Relaxed crystal structures

Sn3WO6 (C2/c), relaxed in r2SCAN:
{"group": "C2/c", "cell": {"a": 7.84, "b": 14.861, "c": 10.47, "beta": 141.74}, "sites": [["W", "4a", 0, 0, 0], ["Sn", "4e", 0, 0.6904, 0.25], ["Sn", "8f", 0.4199, 0.8939, -0.0132], ["O", "8f", 0.2032, 0.0953, 1.0476], ["O", "8f", 0.1904, 0.9149, 0.0105], ["O", "8f", 0.7214, 1.009, 0.6998]]}

Sn3WO6 (C2/c), relaxed in r2SCAN+U:
{"group": "C2/c", "cell": {"a": 12.955, "b": 8.079, "c": 13.91, "beta": 111.5}, "sites": [["Sn", "8f", 0.0761, 0.1251, 0.1139], ["Sn", "8f", 0.1624, 0.4329, 0.3768], ["Sn", "8f", 0.1666, 0.1551, 0.8849], ["W", "8f", 0.0763, 0.3688, 0.5908], ["O", "8f", 0.0381, 0.1459, 0.5429], ["O", "8f", 0.0455, 0.4016, 0.0785], ["O", "8f", 0.0659, 0.3596, 0.8831], ["O", "8f", 0.1636, 0.3393, 0.7198], ["O", "8f", 0.1823, 0.3857, 0.5314], ["O", "8f", 0.212, 0.1378, 0.0589]]}

YBi3O6 (R-3), relaxed in r2SCAN:
{"group": "R-3", "cell": {"a": 10.379, "c": 11.126}, "sites": [["Y", "3a", 0, 0, 0], ["Y", "3b", 0, 0, 0.5], ["Bi", "18f", 0.0496, 0.2561, 0.2078], ["O", "18f", 0.0212, 0.1739, 0.8649], ["O", "18f", 0.0517, 0.2044, 0.3917]]}

YBi3O6 (Ia-3), relaxed in r2SCAN:
{"group": "Ia-3", "cell": {"a": 10.971}, "sites": [["Y", "8b", 0.25, 0.25, 0.25], ["Bi", "24d", 0.9728, 0, 0.25], ["O", "48e", 0.3922, 0.1591, 0.3752]]}

YBi3O6 (Pa-3), relaxed in r2SCAN:
{"group": "Pa-3", "cell": {"a": 11.096}, "sites": [["Y", "8c", 0.2509, 0.2509, 0.2509], ["Bi", "24d", 0.0137, 0.2485, 0.9713], ["O", "24d", 0.097, 0.6548, 0.3669], ["O", "24d", 0.1083, 0.1283, 0.3286]]}

In3GeO6 (Cmc21), relaxed in r2SCAN:
{"group": "Cmc2_1", "cell": {"a": 8.679, "b": 10.659, "c": 5.596}, "sites": [["In", "4a", 0, 0.0873, 0], ["In", "8b", 0.2068, 0.3834, 0.0292], ["Ge", "4a", 0, 0.3335, 0.5355], ["O", "4a", 0, 0.2775, 0.8451], ["O", "4a", 0, 0.4984, 0.5668], ["O", "8b", 0.163, 0.0093, 0.2584], ["O", "8b", 0.1644, 0.2794, 0.3796]]}

In3GeO6 (R-3), relaxed in r2SCAN:
{"group": "R-3", "cell": {"a": 9.181, "c": 10.479}, "sites": [["In", "18f", 0.0405, 0.2652, 0.2053], ["Ge", "3a", 0, 0, 0], ["Ge", "3b", 0, 0, 0.5], ["O", "18f", 0.0245, 0.2285, 0.4033], ["O", "18f", 0.0321, 0.1785, 0.8871]]}
